Relaxed point defects in GaNZnO (Pmn21)

Each is one defect in a periodic cell, named by the atoms that it adds and removes. Nearby atoms may have rearranged, and its site needn't be the most stable one. Unless it was free, the lattice is the bulk crystal's, which may come from another functional.

One interstitial N atom (Ga16N17O16Zn16, charge -1), loosely relaxed in r2SCAN:
65
Lattice="-6.3939 5.5647 5.2076 -6.3939 5.5647 -5.2076 -6.3939 -5.5647 5.2076" pbc="T T T"
Ga -7.965 5.148 -2.589
Zn -9.488 7.832 -2.573
N -7.977 5.129 -0.672
N -11.177 5.192 -0.671
O -6.371 2.239 -0.562
O -3.202 2.211 -0.6
O -9.579 2.269 -0.576
O -9.66 7.804 -0.55
Zn -11.198 3.31 -0.128
Ga -6.384 0.389 -0.006
Ga -3.186 0.405 0.019
Ga -9.599 0.458 0.02
Zn -7.976 3.285 0.012
Zn -4.759 3.264 0.035
Ga -12.773 5.985 0.022
Ga -9.564 5.977 0.015
Zn -11.218 8.868 0.019
O -14.468 3.375 1.812
N -12.765 0.341 1.865
N -9.597 0.423 1.936
N -6.373 0.403 1.914
N -3.166 0.415 1.939
O -11.135 3.324 1.923
N -9.569 5.946 1.933
N -12.773 5.958 1.943
O -7.983 3.276 2.032
O -14.365 8.867 2.043
O -11.2 8.86 2.033
O -8.074 -2.207 2.11
O -4.728 -2.222 2.137
O -4.756 3.272 2.053
Zn -12.789 2.266 2.192
Ga -11.179 -0.432 2.613
Ga -7.986 -0.368 2.616
Ga -4.772 -0.389 2.627
Zn -9.606 2.268 2.616
Zn -6.37 2.254 2.608
Ga -14.377 5.111 2.603
Ga -11.176 5.114 2.605
Ga -7.989 5.105 2.629
Zn -15.96 7.809 2.613
Zn -12.784 7.808 2.627
Zn -9.62 7.792 2.602
O -13.352 2.656 3.943
N -11.153 -0.475 4.53
N -7.972 -0.361 4.519
N -17.55 5.143 4.544
N -11.165 5.143 4.529
N -8.002 5.127 4.541
N -14.415 5.231 4.529
O -6.39 -3.341 4.591
O -9.533 2.242 4.626
O -6.393 2.25 4.635
Zn -7.995 -2.255 5.033
Ga -6.387 -5.173 5.147
Ga -9.587 0.412 5.216
N -12.686 2.2 5.176
Zn -7.974 3.29 5.23
Ga -12.754 0.332 5.266
Zn -11.126 3.31 5.255
Zn -14.559 3.403 5.284
N -9.582 0.406 7.135
N -12.763 0.288 7.204
Zn -12.804 2.257 7.504
Ga -11.148 -0.456 7.842

One interstitial N atom (Ga16N17O16Zn16, charge -3), loosely relaxed in r2SCAN:
65
Lattice="-6.3939 5.5647 5.2076 -6.3939 5.5647 -5.2076 -6.3939 -5.5647 5.2076" pbc="T T T"
Ga -7.991 5.151 -2.666
O -9.857 2.24 -0.921
O -6.124 2.237 -0.921
N -11.15 5.13 -0.65
N -7.99 5.167 -0.721
O -3.201 2.301 -0.559
O -9.575 7.791 -0.567
Zn -7.992 3.307 -0.24
Zn -11.185 8.902 -0.07
Zn -11.148 3.294 0.024
Zn -4.835 3.293 0.024
Ga -9.58 5.966 0.026
Ga -12.716 0.474 0.051
Ga -3.264 0.473 0.051
Ga -9.426 0.602 0.06
Ga -6.555 0.601 0.06
N -7.992 1.86 0.876
N -12.791 5.861 1.87
N -9.589 5.984 1.946
O -11.195 8.836 1.941
O -14.384 8.899 1.914
N -9.667 0.219 1.996
N -6.318 0.219 1.997
N -12.764 0.409 1.966
N -3.218 0.408 1.966
O -14.386 3.229 2.025
O -11.137 3.286 2.045
O -4.845 3.286 2.045
Zn -9.401 2.195 2.388
Zn -6.583 2.195 2.386
Zn -12.804 7.763 2.381
Ga -11.23 -0.512 2.642
Ga -7.992 -0.463 2.592
Ga -4.753 -0.511 2.642
Zn -12.737 2.255 2.631
Zn -3.246 2.255 2.631
Ga -14.384 5.081 2.594
Ga -11.187 5.14 2.645
Zn -9.639 7.843 2.629
Ga -7.99 5.282 2.757
O -7.991 3.467 2.92
N -7.991 -0.437 4.518
N -14.384 5.078 4.476
O -6.387 -3.263 4.648
N -11.226 -0.435 4.557
O -12.802 2.226 4.641
N -17.532 5.206 4.555
N -11.236 5.205 4.555
O -9.647 2.204 4.692
O -6.334 2.204 4.692
N -7.99 5.387 4.678
Zn -7.99 3.352 4.961
Zn -11.19 3.336 5.137
Zn -7.991 -2.269 5.218
Ga -12.795 0.401 5.234
Ga -9.602 0.386 5.163
Ga -6.38 0.386 5.163
Zn -14.385 3.303 5.225
N -9.583 0.297 7.078
O -11.18 3.272 7.149
N -12.786 0.419 7.154
O -14.385 3.235 7.245
Zn -9.571 2.199 7.588
Zn -12.737 2.278 7.835
Ga -11.187 -0.425 7.852

One interstitial N atom (Ga16N17O16Zn16, charge +2, atomic moments summing to 0.7 μB), loosely relaxed in r2SCAN:
65
Lattice="-6.3939 5.5647 5.2076 -6.3939 5.5647 -5.2076 -6.3939 -5.5647 5.2076" pbc="T T T"
N -6.394 5.548 -3.03
Zn -9.575 7.802 -2.601
Ga -8.255 4.923 -2.467
N -11.189 5.167 -0.69
O -9.61 2.241 -0.57
O -6.392 2.246 -0.594
O -3.173 2.237 -0.567
N -8.012 5.121 -0.62
O -9.591 7.816 -0.591
Ga -9.594 0.413 0.001
Ga -6.392 0.413 -0.007
Ga -3.189 0.408 0.004
Zn -7.991 3.24 0.031
Zn -4.791 3.24 0.024
Zn -11.186 3.32 -0.017
Ga -9.62 6.001 0.012
Zn -11.199 8.857 -0.014
N -12.814 1.035 1.584
N -9.588 0.391 1.923
N -6.393 0.418 1.905
N -3.195 0.387 1.926
N -12.786 5.955 1.916
N -9.579 5.974 1.913
O -7.997 3.271 2.029
O -4.785 3.269 2.025
O -14.425 3.358 2.016
O -11.147 3.356 2.015
O -14.416 8.79 2.019
O -11.156 8.793 2.02
Ga -8.026 5.092 2.548
Ga -7.956 -0.403 2.605
Ga -4.83 -0.403 2.605
Zn -9.6 2.241 2.608
Zn -6.391 2.25 2.616
Ga -14.403 5.205 2.608
Ga -11.169 5.204 2.607
Zn -12.785 7.789 2.608
Zn -9.526 7.783 2.626
Ga -10.924 -0.635 2.736
Zn -12.786 2.733 2.784
O -6.392 -3.218 4.467
N -7.989 -0.398 4.518
N -17.567 5.141 4.497
N -8.001 5.142 4.496
N -14.389 5.163 4.522
N -11.183 5.163 4.521
N -11.167 -0.443 4.584
O -9.587 2.253 4.616
O -6.392 2.254 4.632
O -12.787 2.239 4.656
Zn -7.991 -2.246 5.193
Ga -12.785 0.389 5.217
Ga -9.56 0.437 5.217
Ga -6.393 0.418 5.207
Zn -14.431 3.323 5.207
Zn -11.14 3.323 5.207
Zn -7.978 3.294 5.193
N -9.598 0.408 7.118
N -12.784 0.385 7.158
O -14.408 3.336 7.207
O -11.165 3.337 7.206
Zn -12.786 2.317 7.641
Ga -11.148 -0.476 7.756
Zn -9.654 2.217 7.831
Ga -12.783 0.505 9.879

One interstitial N atom (Ga16N17O16Zn16, charge -2, atomic moments summing to 0.8 μB), loosely relaxed in r2SCAN:
65
Lattice="-6.3939 5.5647 5.2076 -6.3939 5.5647 -5.2076 -6.3939 -5.5647 5.2076" pbc="T T T"
Ga -7.991 5.151 -2.672
O -9.765 2.251 -0.879
O -6.215 2.251 -0.882
N -11.15 5.127 -0.656
N -7.991 5.19 -0.73
O -3.206 2.292 -0.563
O -9.574 7.806 -0.569
Zn -7.989 3.348 -0.244
Zn -11.183 8.899 -0.057
Ga -12.735 0.463 0.041
Ga -3.247 0.462 0.041
Zn -11.145 3.288 0.013
Zn -4.837 3.288 0.011
Ga -9.583 5.978 0.018
Ga -9.484 0.559 0.059
Ga -6.498 0.562 0.058
N -7.992 1.909 0.894
N -12.791 5.875 1.877
N -9.584 5.97 1.939
O -14.385 8.897 1.907
N -9.659 0.247 1.991
N -6.325 0.247 1.991
N -12.767 0.41 1.954
N -3.215 0.41 1.954
O -14.385 3.252 2.035
O -11.147 3.287 2.038
O -4.834 3.287 2.037
O -11.191 8.837 1.959
Zn -12.805 7.771 2.392
Zn -9.476 2.191 2.454
Zn -6.505 2.19 2.455
Ga -11.232 -0.504 2.639
Ga -7.992 -0.471 2.599
Ga -4.752 -0.502 2.639
Zn -12.75 2.255 2.626
Zn -3.233 2.255 2.626
Ga -14.385 5.101 2.603
Ga -11.188 5.139 2.632
Zn -9.627 7.83 2.622
Ga -7.99 5.243 2.727
O -7.989 3.396 2.869
N -7.991 -0.436 4.52
N -14.384 5.126 4.501
N -17.544 5.201 4.547
N -11.225 5.202 4.548
O -6.382 -3.272 4.645
N -11.226 -0.437 4.551
O -12.803 2.242 4.639
N -7.99 5.337 4.644
O -9.656 2.2 4.67
O -6.327 2.198 4.671
Zn -7.991 3.326 4.968
Zn -7.991 -2.27 5.222
Ga -12.792 0.413 5.225
Ga -9.604 0.38 5.171
Ga -6.378 0.379 5.172
Zn -14.385 3.318 5.218
Zn -11.194 3.334 5.151
N -9.585 0.311 7.084
N -12.791 0.407 7.146
O -14.385 3.244 7.239
O -11.185 3.273 7.168
Zn -9.57 2.207 7.602
Ga -11.187 -0.426 7.839
Zn -12.749 2.266 7.83

One interstitial Zn atom (Ga16N16O16Zn17, charge +2), relaxed in r2SCAN:
65
Lattice="-6.3939 5.5647 5.2076 -6.3939 5.5647 -5.2076 -6.3939 -5.5647 5.2076" pbc="T T T"
O -7.955 3.327 -3.054
Ga -7.995 5.244 -2.644
Zn -7.752 3.239 -0.784
O -6.227 2.184 -0.692
N -11.181 5.196 -0.688
N -8.03 5.171 -0.672
O -3.192 2.231 -0.623
O -9.576 7.909 -0.622
O -9.578 2.359 -0.536
Zn -11.418 3.322 -0.187
Ga -9.621 6.146 -0.073
Ga -12.771 0.433 0.041
Ga -6.375 0.405 0.008
Ga -3.208 0.425 0.012
Ga -9.577 0.463 0.029
Zn -4.743 3.309 0.011
Zn -11.187 8.938 -0.044
Zn -9.319 3.875 0.931
N -9.584 0.413 1.941
N -6.397 0.425 1.921
N -3.209 0.454 1.927
N -12.778 5.935 1.895
N -9.562 5.882 1.881
N -12.758 0.433 1.951
O -14.349 3.33 2.02
O -11.088 3.321 1.962
O -4.807 3.336 2.026
O -11.121 8.888 1.975
O -8.028 3.33 2.251
Zn -12.647 7.782 2.438
Ga -11.171 -0.426 2.617
Ga -7.986 -0.423 2.599
Ga -4.799 -0.377 2.59
Zn -12.752 2.289 2.594
Zn -6.387 2.269 2.596
Zn -3.187 2.322 2.554
Ga -14.377 5.16 2.619
Ga -11.213 5.156 2.64
Zn -9.555 7.809 2.576
Ga -7.909 5.21 2.736
Zn -9.587 2.134 2.828
N -11.197 -0.414 4.536
N -8 -0.407 4.519
N -11.178 5.13 4.538
N -17.569 5.229 4.537
N -14.383 5.214 4.532
O -6.488 -3.336 4.584
O -12.789 2.245 4.618
N -7.981 5.168 4.622
O -6.38 2.27 4.651
O -9.59 2.248 4.773
Zn -8.043 -2.249 5.207
Ga -12.784 0.415 5.224
Ga -9.594 0.381 5.247
Ga -6.416 0.429 5.191
Zn -11.214 3.298 5.238
Zn -7.97 3.304 5.24
Zn -14.352 3.357 5.181
N -12.772 0.417 7.138
N -9.581 0.401 7.156
O -14.388 3.317 7.198
O -11.2 3.341 7.268
Zn -9.632 2.257 7.734
Ga -11.18 -0.401 7.832
Zn -12.811 2.273 7.758

One interstitial Ga atom (Ga17N16O16Zn16, charge +3), loosely relaxed in r2SCAN:
65
Lattice="-6.3939 5.5647 5.2076 -6.3939 5.5647 -5.2076 -6.3939 -5.5647 5.2076" pbc="T T T"
O -7.946 3.32 -3.028
Ga -8.008 5.24 -2.631
Zn -7.702 3.2 -0.856
O -6.183 2.165 -0.701
N -11.177 5.2 -0.683
O -3.191 2.205 -0.638
N -8.072 5.12 -0.616
O -9.575 7.945 -0.639
O -9.552 2.44 -0.435
Zn -11.481 3.331 -0.226
Ga -9.645 6.206 -0.105
Zn -11.197 8.959 -0.055
Ga -6.369 0.401 0.014
Ga -3.208 0.408 0.017
Ga -9.575 0.475 0.05
Zn -4.727 3.304 0.013
Ga -12.778 0.428 0.06
Ga -9.318 3.934 0.903
N -9.554 5.816 1.844
N -6.405 0.427 1.927
N -3.209 0.459 1.935
O -10.997 3.342 1.9
N -12.775 5.925 1.891
N -12.764 0.424 1.974
N -9.587 0.406 1.955
O -14.333 3.336 2.022
O -4.813 3.346 2.029
O -11.107 8.879 1.961
O -4.81 -2.218 2.078
O -8.069 3.348 2.163
Zn -12.612 7.764 2.427
Zn -3.187 2.338 2.535
Ga -11.17 -0.439 2.626
Ga -7.989 -0.433 2.605
Ga -4.805 -0.367 2.588
Zn -12.759 2.283 2.596
Zn -6.388 2.276 2.579
Ga -14.378 5.166 2.626
Zn -9.549 7.808 2.574
Ga -11.223 5.155 2.651
Ga -7.884 5.219 2.757
Zn -9.582 2.109 2.855
N -11.207 -0.421 4.543
N -8.005 -0.413 4.525
N -11.179 5.109 4.541
N -14.385 5.236 4.537
N -17.567 5.258 4.547
O -6.517 -3.351 4.586
O -12.801 2.232 4.613
O -6.382 2.272 4.632
N -7.979 5.147 4.629
O -9.591 2.244 4.786
Zn -8.065 -2.253 5.209
Ga -12.79 0.404 5.239
Ga -6.427 0.432 5.189
Zn -11.227 3.282 5.248
Zn -14.346 3.376 5.18
Ga -9.602 0.371 5.255
Zn -7.968 3.288 5.253
N -12.768 0.42 7.146
N -9.579 0.411 7.167
O -14.392 3.308 7.191
Zn -9.638 2.269 7.708
Ga -11.174 -0.392 7.843
Zn -12.817 2.274 7.757

One interstitial Ga atom (Ga17N16O16Zn16, charge +1), loosely relaxed in r2SCAN:
65
Lattice="-6.3939 5.5647 5.2076 -6.3939 5.5647 -5.2076 -6.3939 -5.5647 5.2076" pbc="T T T"
Ga -7.991 5.182 -2.694
Zn -9.55 7.825 -2.623
O -9.76 2.2 -0.845
O -6.223 2.201 -0.845
N -7.99 5.171 -0.772
N -11.186 5.158 -0.707
O -3.188 2.258 -0.606
Zn -7.991 3.25 -0.586
O -9.567 7.789 -0.604
Ga -9.628 0.43 -0.121
Ga -6.353 0.431 -0.12
Zn -11.185 3.293 -0.063
Zn -4.798 3.293 -0.063
Ga -12.772 0.44 -0.006
Ga -3.211 0.442 -0.005
Ga -12.781 5.904 0.028
Ga -9.571 5.95 -0.021
Zn -11.089 8.885 0.024
Ga -7.992 2.009 1.341
N -12.753 0.421 1.901
N -3.229 0.421 1.902
N -9.533 0.517 1.889
N -6.45 0.519 1.89
N -12.784 5.907 1.919
N -9.566 5.919 1.902
O -14.384 3.306 2
O -11.214 3.302 1.984
O -4.768 3.303 1.984
O -14.385 8.879 2.014
O -11.086 8.921 2.002
Zn -12.711 7.817 2.375
Ga -7.991 -0.485 2.616
Ga -11.177 -0.402 2.591
Ga -4.805 -0.401 2.591
Zn -12.824 2.258 2.585
Ga -14.384 5.128 2.604
Ga -11.176 5.13 2.585
Zn -9.569 7.776 2.595
Ga -7.991 5.134 2.678
O -7.992 3.193 2.831
Zn -9.897 2.261 2.927
Zn -6.087 2.266 2.927
N -11.19 -0.408 4.501
N -7.99 -0.423 4.51
N -17.605 5.127 4.502
N -14.384 5.144 4.525
N -11.165 5.127 4.503
O -6.4 -3.307 4.602
O -12.809 2.225 4.604
N -7.992 5.234 4.59
O -9.671 2.213 4.843
O -6.312 2.215 4.843
Zn -7.992 3.319 5.117
Zn -7.991 -2.286 5.19
Ga -9.594 0.337 5.234
Ga -12.804 0.385 5.186
Zn -14.384 3.288 5.186
Zn -11.286 3.32 5.232
N -9.59 0.341 7.125
N -12.809 0.353 7.109
O -14.384 3.299 7.207
O -11.289 3.356 7.211
Zn -9.664 2.252 7.583
Ga -11.199 -0.433 7.793
Zn -12.806 2.211 7.803

One interstitial Ga atom (Ga17N16O16Zn16, charge +2, atomic moments summing to 0.8 μB), loosely relaxed in r2SCAN:
65
Lattice="-6.3939 5.5647 5.2076 -6.3939 5.5647 -5.2076 -6.3939 -5.5647 5.2076" pbc="T T T"
Ga -7.99 5.225 -2.689
Zn -9.552 7.84 -2.625
N -7.991 5.202 -0.758
O -9.677 2.207 -0.717
O -6.306 2.207 -0.717
Zn -7.991 3.297 -0.673
N -11.199 5.164 -0.706
O -3.195 2.245 -0.61
O -9.584 7.798 -0.605
Ga -9.645 0.36 -0.125
Ga -6.337 0.36 -0.126
Zn -11.202 3.3 -0.056
Zn -4.779 3.299 -0.055
Ga -3.197 0.428 -0.016
Ga -12.79 5.919 0.037
Ga -9.587 5.965 -0.02
Zn -11.118 8.865 0.036
Ga -7.991 1.853 1.286
N -12.75 0.433 1.893
N -3.231 0.434 1.894
N -9.5 0.522 1.882
N -6.48 0.523 1.881
N -12.781 5.935 1.937
N -9.574 5.931 1.898
O -14.384 3.317 2.001
O -11.215 3.31 1.977
O -4.767 3.31 1.978
O -11.107 8.926 2.023
O -14.385 8.893 2.084
Zn -12.711 7.825 2.429
Ga -11.18 -0.388 2.594
Ga -4.801 -0.388 2.595
Zn -12.822 2.273 2.583
O -7.991 3.198 2.58
Ga -14.385 5.134 2.598
Ga -11.172 5.132 2.579
Ga -7.99 5.141 2.637
Zn -9.572 7.779 2.592
Ga -7.99 -0.519 2.651
Zn -9.882 2.292 2.905
Zn -6.1 2.29 2.905
N -11.177 -0.401 4.501
N -7.99 -0.436 4.534
N -17.62 5.108 4.499
N -14.385 5.127 4.523
N -11.15 5.109 4.499
O -6.393 -3.32 4.596
O -12.792 2.234 4.603
N -7.991 5.187 4.557
O -9.63 2.223 4.812
O -6.352 2.224 4.812
Ga -6.391 -5.136 5.191
Zn -7.99 -2.304 5.195
Ga -12.789 0.402 5.186
Ga -9.585 0.353 5.246
Zn -14.385 3.266 5.186
Zn -11.258 3.3 5.244
Zn -7.99 3.316 5.158
N -12.802 0.366 7.103
N -9.595 0.371 7.145
O -14.385 3.291 7.207
O -11.269 3.362 7.231
Zn -9.664 2.261 7.635
Ga -11.205 -0.433 7.787
Zn -12.803 2.214 7.799

O in place of one Zn atom (Ga16N16O17Zn15, charge +2), loosely relaxed in r2SCAN:
64
Lattice="-6.3939 5.5647 5.2076 -6.3939 5.5647 -5.2076 -6.3939 -5.5647 5.2076" pbc="T T T"
Zn -9.576 7.856 -2.606
Ga -8.274 5.018 -2.485
N -8.006 5.145 -0.652
N -11.195 5.175 -0.705
O -9.594 2.261 -0.604
O -6.404 2.257 -0.586
O -3.213 2.262 -0.602
O -9.61 7.825 -0.585
Ga -9.572 0.44 -0.027
Ga -6.402 0.412 -0.029
Ga -3.232 0.44 -0.026
Zn -11.19 3.325 -0.003
Zn -7.999 3.265 0.032
Zn -4.811 3.267 0.03
Ga -9.632 6.016 0.02
Zn -11.206 8.862 -0.032
N -9.585 0.442 1.902
N -6.403 0.435 1.89
N -3.224 0.439 1.902
O -14.516 3.37 1.934
O -11.076 3.373 1.939
N -12.795 5.983 1.909
N -9.609 5.986 1.925
O -7.993 3.306 2.036
O -4.812 3.31 2.033
O -14.365 8.908 2.014
O -11.223 8.907 2.008
N -12.826 0.792 2.142
O -12.813 1.901 2.539
Ga -7.961 -0.401 2.595
Ga -4.849 -0.406 2.597
Zn -9.629 2.293 2.61
Zn -6.4 2.265 2.609
Ga -14.372 5.132 2.591
Ga -11.218 5.129 2.593
Ga -8.034 5.124 2.57
Zn -12.792 7.806 2.614
Zn -9.582 7.819 2.599
Ga -10.922 -0.55 2.72
N -8.004 -0.387 4.501
N -17.579 5.168 4.539
N -14.395 5.159 4.51
N -11.196 5.159 4.511
N -8.013 5.169 4.54
O -6.403 -3.26 4.563
N -11.195 -0.419 4.551
O -9.59 2.262 4.629
O -6.404 2.261 4.63
Ga -6.402 -5.079 4.808
O -12.796 2.219 4.831
Zn -14.386 3.304 5.149
Zn -8.008 -2.236 5.197
Ga -6.403 0.423 5.205
Ga -9.568 0.451 5.226
Zn -11.207 3.305 5.155
Zn -7.993 3.299 5.182
Ga -12.796 0.408 5.254
N -9.588 0.423 7.131
N -12.796 0.39 7.182
O -14.426 3.346 7.211
O -11.171 3.343 7.213
Zn -12.8 2.318 7.683
Ga -11.162 -0.436 7.778
Zn -9.615 2.258 7.802

O in place of one Zn atom (Ga16N16O17Zn15, charge -2), loosely relaxed in r2SCAN:
64
Lattice="-6.3939 5.5647 5.2076 -6.3939 5.5647 -5.2076 -6.3939 -5.5647 5.2076" pbc="T T T"
Ga -8.054 5.085 -2.602
Zn -9.443 7.835 -2.63
N -8.032 5.108 -0.695
N -11.197 5.215 -0.696
O -9.591 2.266 -0.59
O -6.392 2.27 -0.577
O -3.199 2.267 -0.59
O -9.581 7.824 -0.598
Ga -9.602 0.442 -0.022
Ga -6.393 0.421 -0.029
Ga -3.184 0.442 -0.02
Zn -11.231 3.332 -0.032
Ga -12.788 6.014 0.005
Ga -9.581 5.987 0.003
Zn -11.177 8.88 -0.046
Zn -8.004 3.304 0.053
Zn -4.782 3.311 0.05
N -12.785 0.225 1.945
N -9.592 0.421 1.897
N -6.392 0.422 1.892
N -3.191 0.42 1.899
O -14.52 3.443 1.886
O -11.052 3.437 1.89
N -12.786 6.004 1.918
N -9.566 6.005 1.917
O -14.397 8.832 1.983
O -11.177 8.834 1.982
O -8.054 -2.186 2.063
O -4.732 -2.185 2.063
O -8.006 3.279 2.06
O -4.777 3.279 2.058
Ga -11.122 -0.479 2.601
Ga -7.991 -0.372 2.602
Ga -4.793 -0.372 2.602
Zn -9.723 2.271 2.577
Zn -6.39 2.269 2.589
Ga -14.394 5.148 2.561
Ga -11.18 5.144 2.562
Ga -7.969 5.144 2.572
Zn -12.786 7.837 2.606
Zn -9.571 7.828 2.608
O -12.815 1.31 2.971
O -6.394 -3.297 4.516
N -11.151 -0.447 4.507
N -7.984 -0.348 4.511
N -17.596 5.178 4.518
N -14.398 5.196 4.495
N -11.175 5.196 4.496
N -7.978 5.179 4.518
O -9.599 2.262 4.609
O -6.393 2.279 4.616
Ga -12.79 0.531 4.947
Ga -6.394 -5.065 5.197
Zn -7.951 -2.231 5.173
Ga -9.6 0.426 5.209
Zn -8.002 3.317 5.165
Zn -14.413 3.354 5.175
Zn -11.161 3.353 5.175
O -12.788 2.379 5.285
N -12.787 0.308 7.034
N -9.615 0.442 7.124
Zn -12.787 2.244 7.514
Ga -11.211 -0.422 7.779
Zn -9.61 2.264 7.815

O in place of one Zn atom (Ga16N16O17Zn15, charge +1, atomic moments summing to 0.8 μB), loosely relaxed in r2SCAN:
64
Lattice="-6.3939 5.5647 5.2076 -6.3939 5.5647 -5.2076 -6.3939 -5.5647 5.2076" pbc="T T T"
Zn -9.571 7.852 -2.598
Ga -8.206 5.047 -2.505
N -11.197 5.183 -0.697
N -8.002 5.155 -0.657
O -9.592 2.263 -0.597
O -6.405 2.265 -0.576
O -3.213 2.265 -0.593
O -9.611 7.825 -0.577
Ga -9.58 0.439 -0.016
Ga -6.403 0.417 -0.018
Ga -3.226 0.439 -0.019
Zn -11.198 3.324 -0.004
Zn -8.004 3.286 0.036
Zn -4.807 3.287 0.033
Ga -9.621 6.01 0.021
Zn -11.199 8.867 -0.022
N -9.596 0.439 1.912
N -6.404 0.433 1.901
N -3.211 0.435 1.91
N -12.809 0.598 1.903
O -14.553 3.397 1.934
O -11.042 3.397 1.933
N -12.798 5.987 1.916
N -9.604 5.996 1.929
O -7.993 3.307 2.042
O -4.815 3.311 2.039
O -14.364 8.902 2.018
O -11.224 8.903 2.016
O -12.804 1.758 2.306
Ga -7.973 -0.399 2.602
Ga -4.834 -0.399 2.603
Zn -9.636 2.291 2.621
Zn -6.401 2.267 2.61
Ga -14.382 5.139 2.597
Ga -11.215 5.136 2.597
Ga -8.025 5.131 2.588
Zn -12.793 7.81 2.622
Zn -9.581 7.829 2.605
Ga -10.988 -0.52 2.705
N -8.006 -0.383 4.511
N -17.579 5.166 4.54
N -14.399 5.17 4.517
N -11.196 5.17 4.517
N -8.014 5.167 4.539
O -6.4 -3.267 4.552
N -11.203 -0.407 4.551
O -9.588 2.264 4.638
O -6.402 2.265 4.636
Ga -6.402 -5.086 4.93
O -12.796 2.25 4.906
Zn -14.377 3.308 5.149
Zn -7.993 -2.241 5.205
Ga -12.801 0.442 5.249
Ga -9.582 0.446 5.227
Ga -6.405 0.426 5.21
Zn -11.216 3.309 5.157
Zn -7.995 3.305 5.189
N -9.599 0.432 7.135
N -12.798 0.379 7.18
O -14.432 3.353 7.229
O -11.161 3.353 7.233
Zn -12.797 2.306 7.667
Ga -11.177 -0.429 7.797
Zn -9.613 2.268 7.809

O in place of one Zn atom (Ga16N16O17Zn15, charge -1, atomic moments summing to 0.8 μB), loosely relaxed in r2SCAN:
64
Lattice="-6.3939 5.5647 5.2076 -6.3939 5.5647 -5.2076 -6.3939 -5.5647 5.2076" pbc="T T T"
Ga -8.066 5.085 -2.578
Zn -9.507 7.838 -2.623
N -11.188 5.196 -0.693
N -7.987 5.163 -0.688
O -9.586 2.269 -0.59
O -6.392 2.274 -0.582
O -3.202 2.265 -0.592
O -9.591 7.828 -0.593
Ga -9.59 0.44 -0.012
Ga -6.394 0.424 -0.021
Ga -3.198 0.439 -0.013
Zn -11.226 3.322 -0.004
Zn -8 3.311 0.022
Zn -4.783 3.31 0.026
Ga -12.788 5.998 0.002
Ga -9.59 6 0.003
Zn -11.182 8.871 -0.031
N -12.773 0.324 1.853
N -9.6 0.414 1.91
N -6.392 0.42 1.901
N -3.184 0.417 1.91
O -14.551 3.427 1.916
O -11.042 3.413 1.922
N -12.787 5.99 1.916
N -9.575 6.002 1.916
O -7.994 3.287 2.031
O -4.797 3.29 2.034
O -14.372 8.869 2.003
O -11.195 8.859 2.002
Ga -11.112 -0.488 2.63
Ga -7.987 -0.391 2.602
Ga -4.797 -0.39 2.604
O -12.791 1.479 2.579
Zn -9.675 2.27 2.585
Zn -6.394 2.264 2.595
Ga -14.392 5.141 2.572
Ga -11.186 5.134 2.574
Ga -8.003 5.125 2.589
Zn -12.785 7.815 2.61
Zn -9.569 7.828 2.605
O -6.395 -3.288 4.52
N -11.187 -0.405 4.522
N -7.991 -0.368 4.512
N -17.576 5.164 4.523
N -14.393 5.192 4.504
N -11.182 5.19 4.506
N -8.002 5.161 4.52
O -9.59 2.264 4.615
O -6.393 2.27 4.623
Ga -6.397 -5.086 5.081
Zn -7.957 -2.242 5.203
Ga -9.587 0.436 5.212
Ga -12.783 0.464 5.188
O -12.789 2.316 5.182
Zn -14.399 3.341 5.167
Zn -11.176 3.339 5.167
Zn -7.998 3.305 5.176
N -12.788 0.323 7.139
N -9.608 0.448 7.125
O -14.437 3.363 7.254
O -11.138 3.365 7.253
Zn -12.787 2.268 7.583
Ga -11.177 -0.435 7.798
Zn -9.609 2.272 7.814

O in place of one Ga atom (Ga15N16O17Zn16, charge +1), loosely relaxed in r2SCAN:
64
Lattice="-6.3939 5.5647 5.2076 -6.3939 5.5647 -5.2076 -6.3939 -5.5647 5.2076" pbc="T T T"
Ga -8.035 5.077 -2.656
Zn -9.596 7.839 -2.596
N -11.149 5.216 -0.685
N -7.962 5.171 -0.739
O -9.593 2.267 -0.588
O -6.393 2.257 -0.555
O -3.191 2.266 -0.587
O -9.59 7.842 -0.57
Ga -6.392 0.415 -0.004
Ga -9.633 0.479 0.03
Ga -3.151 0.48 0.033
Zn -11.19 3.348 -0.031
Zn -7.99 3.32 0.001
Zn -4.795 3.32 -0.002
Ga -9.554 5.996 0.002
Zn -11.219 8.776 0.035
O -12.796 0.184 0.073
N -12.791 0.247 1.639
N -9.6 0.422 1.923
N -6.393 0.402 1.912
N -3.187 0.421 1.926
N -12.785 5.941 1.927
O -14.402 3.303 2.011
O -11.171 3.303 2.011
N -9.535 5.948 1.957
O -14.391 8.818 2.039
O -11.182 8.819 2.039
O -7.974 3.349 2.06
O -4.811 3.346 2.056
Zn -12.787 2.225 2.374
Ga -11.146 -0.486 2.549
Ga -7.991 -0.414 2.602
Ga -4.797 -0.415 2.603
Zn -6.393 2.244 2.595
Zn -9.583 2.274 2.611
Ga -14.404 5.135 2.595
Ga -11.168 5.135 2.595
Ga -7.903 5.181 2.617
Zn -12.786 7.779 2.638
Zn -9.54 7.819 2.594
N -11.216 -0.394 4.466
N -8.029 -0.349 4.522
O -12.786 2.246 4.46
N -14.445 5.179 4.519
N -11.124 5.18 4.519
O -6.391 -3.027 4.55
O -6.392 2.215 4.616
O -9.588 2.28 4.637
N -17.806 5.113 4.653
N -7.751 5.119 4.665
Zn -7.986 -2.216 5.178
Ga -9.624 0.432 5.206
Ga -6.392 0.384 5.204
Ga -12.786 0.461 5.166
Zn -7.959 3.211 5.244
Zn -14.353 3.309 5.162
Zn -11.219 3.309 5.162
N -12.784 0.486 7.091
N -9.641 0.383 7.159
O -14.396 3.338 7.177
O -11.176 3.337 7.177
Ga -11.271 -0.386 7.82
Zn -9.638 2.253 7.801
Zn -12.786 2.318 7.867
